Relaxed structures: Ti3Cu on amorphous HfSiO4

The learned potential PET-MAD made the oxide and the electrode by melting and quenching. DFT then relaxed the atoms toward forces of 0.1 eV/Å.

A periodic stack of oxide and electrode (Cu19Hf19O76Si19Ti56), relaxed in r2SCAN:
189
Lattice="10.5 0 0 0 10.5 0 0 0 25.5242" pbc="T T T"
O 5.214 3.77 0.148
O 7.224 5.346 0.147
O 3.217 8.342 0.08
Si 3.615 4.078 0.167
Si 6.425 6.782 0.179
O 3.158 5.646 0.314
Si 2.831 9.916 0.317
Si 6.819 3.782 0.375
O 0.021 5.989 0.827
O 7.38 7.927 0.759
O 6.66 0.22 0.994
Si 3.597 7.048 1.028
Si 10.305 10.265 1.045
O 3.954 0.188 1.17
O 5.184 6.798 1.243
O 1.466 10.186 1.256
O 3.159 3.316 1.539
O 7.474 3.259 1.75
O 9.561 9.085 1.82
O 10.027 1.097 1.942
Si 5.317 0.319 2.021
Hf 7.628 9.176 2.269
O 0.341 3.267 2.402
O 2.826 7.381 2.381
Hf 0.3 5.223 2.627
O 5.597 9.488 2.93
O 5.197 1.544 3.035
Hf 8.894 2.632 2.95
Si 3.208 3.747 3.092
Hf 1.181 1.267 3.237
O 2.257 5.026 3.285
O 8.018 0.566 3.421
O 4.622 4.009 3.84
O 9.196 4.561 3.783
O 2.74 2.393 3.925
O 0.56 6.699 4.065
O 7.449 8.258 4.086
O 4.924 7.02 4.324
Hf 2.787 7.074 4.33
O 1.306 10.328 4.42
O 10.346 1.989 4.64
O 3.423 9.018 4.718
O 7.737 2.61 4.82
Si 7.609 0.953 4.936
Hf 4.663 2.001 4.955
Hf 5.351 8.863 5.069
O 6.123 0.439 5.339
O 7.36 5.894 5.271
Hf 5.231 5.305 5.394
Si 7.833 7.451 5.426
Si 0.205 6.871 5.648
O 3.231 5.591 5.718
O 9.35 7.723 5.85
Hf 8.668 4.313 5.853
O 8.721 0.456 6.024
O 1.491 7.775 6.033
O 3.6 0.886 6.229
Si 10.032 1.444 6.17
O 5.468 3.353 6.189
Hf 2.23 9.826 6.234
O 10.42 5.388 6.284
O 6.899 8.197 6.54
O 0.752 0.72 6.919
O 9.528 2.8 6.97
Ti 3.31 5.803 7.655
Cu 3.869 8.413 7.92
Ti 5.828 6.977 8.027
Ti 5.496 4.019 8.067
Ti 4.024 0.783 8.352
Ti 0.148 4.662 8.36
Ti 7.922 8.906 8.402
Cu 7.91 5.413 8.465
Ti 8.323 2.993 8.805
Cu 1.469 7.229 8.849
Ti 1.35 0.919 8.9
Cu 7.077 0.681 9.339
Ti 3.062 3.425 9.523
Cu 0.019 9.166 9.528
Cu 9.432 0.742 9.65
Cu 9.61 6.991 9.658
Ti 2.647 9.173 9.938
Ti 5.498 9.231 9.89
Ti 4.145 6.648 10.227
Ti 5.448 2.254 10.275
Ti 7.097 7.098 10.342
Ti 0.419 2.953 10.6
Ti 1.439 5.48 10.634
Ti 6.342 4.576 10.742
Ti 9.102 4.775 10.838
Ti 3.29 0.91 11.01
Ti 8.308 9.415 11.249
Ti 8.172 2.217 11.377
Cu 3.878 4.464 11.651
Ti 0.598 0.527 11.801
Ti 0.658 8.015 11.817
Cu 6.017 0.381 11.892
Ti 4.28 8.701 12.229
Ti 5.79 6.469 12.732
Cu 0.29 5.274 12.806
Ti 2.297 2.697 12.866
Ti 8.718 6.888 12.883
Ti 5.344 2.884 13.058
Ti 2.89 6.401 13.068
Ti 7.598 4.311 13.288
Ti 9.916 2.882 13.399
Ti 9.725 9.565 13.615
Ti 7.633 1.204 13.723
Ti 4.226 0.518 13.792
Ti 2.051 9.453 13.756
Ti 6.935 8.913 13.857
Cu 4.646 4.894 14.462
Ti 0.753 7.169 14.63
Ti 4.467 8.086 14.821
Ti 0.951 1.486 15.012
Ti 1.376 4.386 14.987
Cu 9.351 5.366 15.074
Ti 3.584 2.666 15.441
Ti 6.802 6.068 15.448
Cu 8.914 7.85 15.449
Ti 6.556 3.015 15.712
Ti 5.974 0.393 15.965
Ti 8.785 0.556 16.043
Cu 0.342 9.519 16.026
Cu 2.966 0.016 16.131
Ti 3.196 6.012 16.305
Cu 6.759 8.387 16.481
Ti 9.657 3.235 16.561
Cu 2.167 8.202 16.652
Cu 4.823 4.278 17.174
Ti 0.539 6.154 17.304
Ti 1.979 3.682 17.495
Ti 4.375 8.873 17.526
Si 7.349 4.514 17.64
Ti 0.574 1.094 17.74
Ti 9.026 8.7 17.716
Ti 4.224 1.618 17.81
Ti 7.492 1.869 18.052
Ti 5.75 6.566 18.105
Cu 6.624 9.937 18.209
O 8.629 3.594 18.505
O 10.005 7.408 18.792
O 2.718 2.213 19.048
Ti 3.201 5.952 19.015
O 6.895 5.38 19.162
O 10.383 1.551 19.547
Hf 10.351 3.796 19.607
O 7.853 0.941 20.161
O 3.677 4.295 20.301
O 5.982 2.726 20.376
Si 10.184 7.035 20.382
Si 2.856 2.898 20.531
O 9.847 5.472 20.57
Hf 5.659 4.758 20.665
Si 9.374 1.256 20.773
O 1.273 7.276 20.78
Si 6.51 1.369 21.077
O 1.409 3.479 21.105
O 5.416 0.217 21.238
O 9.216 7.985 21.317
O 9.27 2.797 21.366
O 9.852 0.174 21.819
O 3.332 1.944 21.754
O 6.699 7.668 21.918
O 4.615 6.053 21.971
O 2.067 9.756 22.055
O 7.016 4.669 22.192
Hf 2.167 7.696 22.477
Hf 3.886 0.123 22.556
O 7.215 1.673 22.56
Si 8.145 8.07 22.568
Si 5.34 7.283 22.71
O 4.158 8.441 22.675
Hf 8.279 3.534 22.97
Hf 1.325 3.697 23.161
O 1.561 5.879 23.312
O 7.845 9.486 23.345
Hf 0.585 10.467 23.363
O 0.619 1.935 23.516
O 9.964 4.461 23.734
O 8.675 7.02 23.687
O 0.726 8.264 23.779
O 5.25 0.34 24.029
Hf 7.083 0.516 24.341
O 5.739 7.049 24.264
O 2.539 0.065 24.398
O 2.858 3.518 24.404
Hf 10.398 6.415 24.424
O 7.483 2.771 24.766
O 9.851 10.461 25.049

A periodic stack of oxide and electrode (Cu19Hf19O76Si19Ti56), relaxed in r2SCAN:
189
Lattice="10.5 0 0 0 10.5 0 0 0 25.4512" pbc="T T T"
O 5.861 6.567 -0.001
O 9.049 8.358 0.369
O 6.268 9.082 0.4
O 3.793 10.237 0.482
O 8.667 0.681 0.673
O 4.298 4.714 0.941
O 1.789 8.73 0.924
Si 5.337 10.361 0.868
Si 5.937 7.665 1.204
O 3.219 2.316 1.288
O 2.144 6.318 1.344
O 9.311 6.098 1.379
Hf 2.173 0.471 1.476
O 0.459 3.628 1.531
Hf 2.299 4.188 1.625
O 4.505 7.814 1.892
O 0.293 0.365 2.22
Si 9.219 0.708 2.203
O 7.094 7.51 2.305
O 5.638 0.167 2.414
Hf 9.194 4.065 2.396
O 7.229 4.489 2.463
Hf 8.977 7.923 2.566
Hf 2.674 7.842 2.732
O 8.873 2.151 2.826
O 8.394 9.936 2.959
O 2.7 9.84 3.178
O 0.651 7.626 3.324
O 5.335 2.948 3.608
O 2.391 4.285 3.594
Si 6.152 4.341 3.639
O 5.314 5.739 3.805
O 9.778 4.793 4.107
Hf 6.414 10.028 4.113
O 2.077 1.767 4.391
O 3.462 7.4 4.56
O 9.057 7.783 4.581
O 5.952 8.248 4.794
Si 2.352 3.296 4.863
Si 4.99 6.93 4.851
Si 0.151 7.76 4.877
O 6.838 4.135 5.135
Hf 2.631 0.039 5.152
O 4.653 0.328 5.295
O 7.239 0.784 5.376
O 0.87 9.088 5.508
Hf 5.785 2.333 5.601
Si 10.32 4.928 5.6
O 3.707 3.349 5.766
O 0.543 6.425 5.805
O 1.04 3.812 5.856
O 5.336 6.35 6.394
O 9.179 4.795 6.749
Hf 6.893 4.866 7.083
O 7.496 2.66 7.203
Ti 7.808 0.61 7.31
Ti 0.417 9.554 7.397
Ti 4.635 0.213 7.657
Cu 2.157 0.74 7.708
Ti 3.621 2.934 7.697
Ti 6.23 7.813 7.819
Ti 1.009 3.082 7.936
Ti 4.028 5.945 7.965
Ti 1.466 6.593 8.078
Ti 9.044 6.034 8.427
Cu 8.477 8.88 8.476
Ti 6.096 2.406 8.611
Ti 8.905 3.024 8.626
Ti 2.517 9.053 9.184
Ti 9.819 0.46 9.464
Ti 6.35 9.98 9.633
Ti 5.681 4.968 9.761
Ti 10.435 7.939 9.785
Ti 2.921 4.202 9.874
Cu 0.233 4.863 9.854
Ti 1.836 1.534 10.102
Ti 4.667 7.516 10.116
Ti 4.396 1.694 10.227
Ti 7.437 7.187 10.342
Ti 2.039 6.728 10.796
Ti 7.586 1.528 10.897
Ti 8.079 4.401 10.946
Ti 10.074 2.608 11.173
Ti 1.116 9.673 11.518
Ti 3.78 10.117 11.512
Ti 8.693 9.321 11.644
Cu 5.729 3.252 11.711
Cu 1.351 4.322 11.997
Ti 9.743 6.39 12.134
Cu 6.119 8.86 12.149
Ti 3.78 4.922 12.37
Ti 6.075 6.133 12.386
Ti 2.91 2.13 12.594
Ti 3.454 7.814 12.86
Ti 5.588 0.814 13.124
Ti 10.161 0.729 13.238
Ti 7.984 2.507 13.425
Cu 1.622 6.084 13.663
Ti 0.082 8.515 13.745
Cu 7.964 5.134 13.759
Ti 10.282 3.676 13.886
Ti 7.864 7.668 13.922
Cu 7.824 10.29 13.893
Ti 2.519 10.158 13.964
Ti 5.491 3.562 14.229
Ti 4.528 6.099 14.785
Ti 5.158 9.022 14.834
Cu 1.345 1.818 14.88
Ti 2.696 3.909 14.917
Ti 9.956 6.31 15.226
Cu 2.364 7.846 15.254
Ti 3.948 1.381 15.413
Cu 0.766 10.064 15.839
Ti 6.679 1.299 15.86
Ti 9.426 1.552 15.936
Ti 7.917 3.919 15.89
Ti 8.622 9.135 16.085
Ti 7.027 6.59 16.352
Cu 0.315 3.779 16.517
Cu 2.015 5.795 16.461
Ti 4.839 4.036 16.849
Cu 4.365 7.126 16.906
Cu 0.401 7.906 16.893
Ti 3.036 9.411 17.033
Cu 6.172 9.027 17.174
Ti 1.725 1.57 17.317
Cu 9.262 5.47 17.504
Si 4.959 0.548 17.575
Cu 9.972 0.035 17.861
Ti 7.496 0.51 18.496
Ti 8.931 2.77 18.476
O 4.577 3.851 18.655
O 2.169 1.06 19.099
O 3.026 8.843 19.075
O 4.768 0.869 19.352
O 7.13 2.52 19.662
O 1.704 6.452 19.879
Si 2.969 7.467 19.936
O 4.374 6.657 19.977
Hf 5.065 2.748 20.124
O 9.664 2.397 20.402
Hf 1.131 2.053 20.5
Hf 3.338 10.359 20.579
O 7.793 10.485 20.764
O 1.513 4.023 21.11
Si 1.123 5.596 21.145
O 3.285 2.09 21.198
O 6.568 5.56 21.206
O 1.306 0.135 21.294
Si 5.016 5.9 21.281
Hf 7.99 1.944 21.413
O 4.325 4.409 21.39
O 10.063 5.875 21.376
O 2.811 8.22 21.415
O 5.353 9.659 21.35
O 7.676 7.909 21.639
Si 6.947 9.334 21.604
O 5.962 1.91 21.95
Hf 8.26 6.033 22.164
O 2.096 5.963 22.464
O 8.191 3.823 22.632
O 4.564 6.841 22.567
Hf 3.022 3.572 22.748
O 3.401 10.411 22.733
O 1.132 2.142 22.897
Si 2.988 7.329 22.863
Hf 5.194 0.568 23.172
O 6.892 9.78 23.232
Hf 1.388 10.403 23.291
O 8.247 1.461 23.493
O 10.039 9.793 23.578
O 2.09 8.391 23.808
O 4.069 2.181 23.87
O 4.632 4.538 24.009
Si 8.256 3.01 24.071
O 8.538 6.331 24.11
Si 0.799 2.629 24.468
O 1.931 3.79 24.633
Hf 8.428 10.017 24.606
O 9.776 3.171 24.683
O 3.276 6.693 24.663
O 0.487 6.754 24.871
O 1.211 1.132 25.097
O 7.019 3.346 25.05
Si 4.538 5.718 25.112
O 5.853 0.985 25.235
Si 9.451 6.81 25.347
Hf 5.024 2.951 25.441
Si 1.874 7.399 25.423

A periodic stack of oxide and electrode (Cu19Hf19O76Si19Ti56), relaxed in r2SCAN:
189
Lattice="10.5 0 0 0 10.5 0 0 0 25.4292" pbc="T T T"
Si 8.972 8.904 0.203
O 1.846 3.172 0.266
O 8.574 10.483 0.46
O 1.592 0.299 0.591
Hf 7.421 4.017 0.583
O 5.774 7.42 0.705
Hf 0.035 4.342 0.982
O 4.306 1.588 1.094
O 2.693 7.638 1.056
O 7.117 2.103 1.566
O 8.815 8.064 1.555
Si 7.654 0.534 1.655
Hf 2.14 1.791 1.67
O 8.71 5.157 1.725
O 5.682 4.374 1.815
Hf 4.839 8.859 1.788
O 6.274 10.211 1.908
O 0.657 6.097 2.148
O 0.405 2.783 2.355
Si 1.926 7.1 2.4
Hf 5.282 2.474 2.73
O 3.361 9.885 2.684
O 8.591 0.407 3.002
Hf 9.199 6.745 2.981
O 1.14 8.482 2.961
O 3.33 2.894 3.092
Hf 5.476 5.777 3.364
O 3.056 6.548 3.445
O 5.274 7.903 3.505
O 1.542 0.78 3.604
Si 2.055 9.698 3.611
O 7.297 6.375 3.714
Hf 10.303 2.037 4.185
O 6.055 3.831 4.203
O 8.782 8.428 4.229
O 8.535 2.881 4.278
O 4.96 1.372 4.396
Si 8.661 10.031 4.404
O 9.871 5.755 4.648
Hf 3.079 2.135 5.036
O 9.836 0.326 5.147
O 2.411 9.219 5.084
Si 7.299 3.384 5.163
O 7.221 10.012 5.169
O 1.164 2.936 5.308
O 5.185 6.178 5.342
Hf 6.851 7.891 5.286
Hf 3.606 7.64 5.37
Si 9.118 5.591 6.044
O 5.127 8.917 5.962
O 3.631 3.704 6.122
O 7.802 4.617 6.054
O 6.783 2.256 6.221
Hf 5.664 0.452 6.305
O 2.46 6.288 6.424
O 8.392 7 6.473
O 3.603 0.954 6.617
Hf 1.679 4.408 6.913
O 10.152 4.987 7.147
Ti 4.552 5.399 7.147
Cu 10.042 1.632 7.891
Ti 4.021 2.642 7.93
Ti 5.139 8.491 7.946
Ti 7.113 2.492 8.176
Ti 2.606 7.16 8.237
Ti 7.735 7.346 8.266
Ti 3.134 0.081 8.396
Ti 9.744 3.858 8.809
Ti 8.388 10.401 8.876
Cu 10.206 8.384 9.072
Ti 5.691 0.431 9.327
Ti 1.577 2.451 9.381
Cu 5.536 4.2 9.353
Cu 7.731 5.05 9.44
Cu 5.012 6.534 9.36
Ti 3.074 4.68 9.459
Cu 0.479 0.138 9.583
Ti 0.712 6.027 9.892
Cu 6.889 8.676 10.15
Cu 9.351 1.845 10.347
Cu 4.166 8.718 10.279
Cu 8.865 6.972 10.601
Ti 1.62 8.738 10.641
Ti 4.058 2.312 10.652
Ti 6.995 3.041 11.008
Cu 7.337 0.472 11.239
Ti 6.421 6.246 11.272
Ti 3.07 6.519 11.276
Ti 9.201 9.267 11.555
Ti 9.252 4.606 11.727
Ti 1.544 4.091 11.83
Ti 3.375 0.08 12.106
Ti 0.869 1.249 12.131
Ti 4.504 4.369 12.324
Ti 5.776 8.973 12.307
Ti 0.502 6.79 12.487
Ti 8.767 2.062 12.83
Ti 5.75 1.696 12.98
Cu 0.837 9.349 12.992
Cu 7.085 4.472 13.182
Ti 8.053 6.963 13.254
Ti 3.228 8.055 13.43
Cu 7.593 10.085 13.574
Ti 3.112 2.386 13.752
Ti 5.456 6.568 13.884
Ti 0.571 3.105 14.284
Ti 2.579 5.184 14.365
Ti 4.686 10.163 14.431
Ti 9.987 5.575 14.64
Ti 9.481 8.687 14.685
Ti 2.057 10.494 14.794
Ti 9.784 0.804 14.943
Cu 1.262 7.668 14.897
Ti 5.313 3.591 15.014
Ti 8.196 3.357 15.152
Ti 6.706 8.519 15.459
Ti 6.977 0.965 15.661
Ti 7.178 5.684 15.763
Cu 4.458 1.464 16.066
Ti 3.587 8.505 16.193
Ti 4.513 5.755 16.333
Cu 0.775 1.564 16.681
Ti 2.841 3.4 16.677
Ti 10.322 4.066 16.837
Ti 1.656 6.256 16.812
Ti 0.836 9.186 16.935
Ti 9.149 7.214 16.989
Cu 8.871 1.922 17.129
Ti 8.578 9.744 17.18
Ti 6.407 3.43 17.462
Cu 5.924 7.567 17.554
Ti 2.83 0.42 17.666
Ti 5.405 10.075 17.725
O 1.546 4.483 17.942
Ti 3.01 8.287 18.568
O 3.157 2.783 18.817
O 8.562 6.588 18.791
Si 9.159 5.007 18.868
O 7.7 4.185 19.093
O 8.47 9.761 19.252
Si 2.103 3.908 19.38
O 6.058 0.244 19.495
O 5.751 2.948 19.587
Hf 4.433 1.455 20.038
Hf 7.715 7.949 19.984
Si 7.572 0.299 20.11
O 8.116 1.793 20.229
O 2.639 5.237 20.172
Si 7.223 3.165 20.27
O 1.091 3.142 20.378
O 9.735 5.024 20.416
O 2.146 7.877 20.394
O 6.007 7.375 20.906
Si 2.267 6.446 21.195
O 9.087 7.431 21.297
Hf 2.254 9.694 21.44
O 3.346 2.624 21.546
O 7.426 9.906 21.492
O 4.154 10.149 21.553
O 1.309 0.886 21.704
Si 1.688 2.441 21.716
O 7.362 3.75 21.728
Si 9.765 6.009 21.694
O 5.732 1.606 21.904
O 0.886 6.19 22.017
O 3.613 6.679 22.088
Si 5.215 6.789 22.173
O 5.755 5.296 22.539
Hf 5.839 10.301 22.642
O 8.802 5.394 22.872
Hf 4.768 3.13 23.044
O 1.22 3.191 23.06
Si 7.293 4.736 23.081
O 2.165 8.999 23.233
O 5.657 7.765 23.447
O 3.42 4.339 23.862
O 3.918 1.624 24.007
O 6.627 3.503 24.083
Si 1.891 4.042 24.282
O 6.055 0.402 24.526
O 7.123 5.758 24.629
O 7.828 8.354 24.59
O 0.91 5.208 24.807
Si 6.608 7.314 24.768
O 10.449 8.724 25.055
Si 4.586 0.716 25.162
Hf 1.881 9.054 25.173
O 9.155 3.383 25.415
O 3.991 9.722 25.402
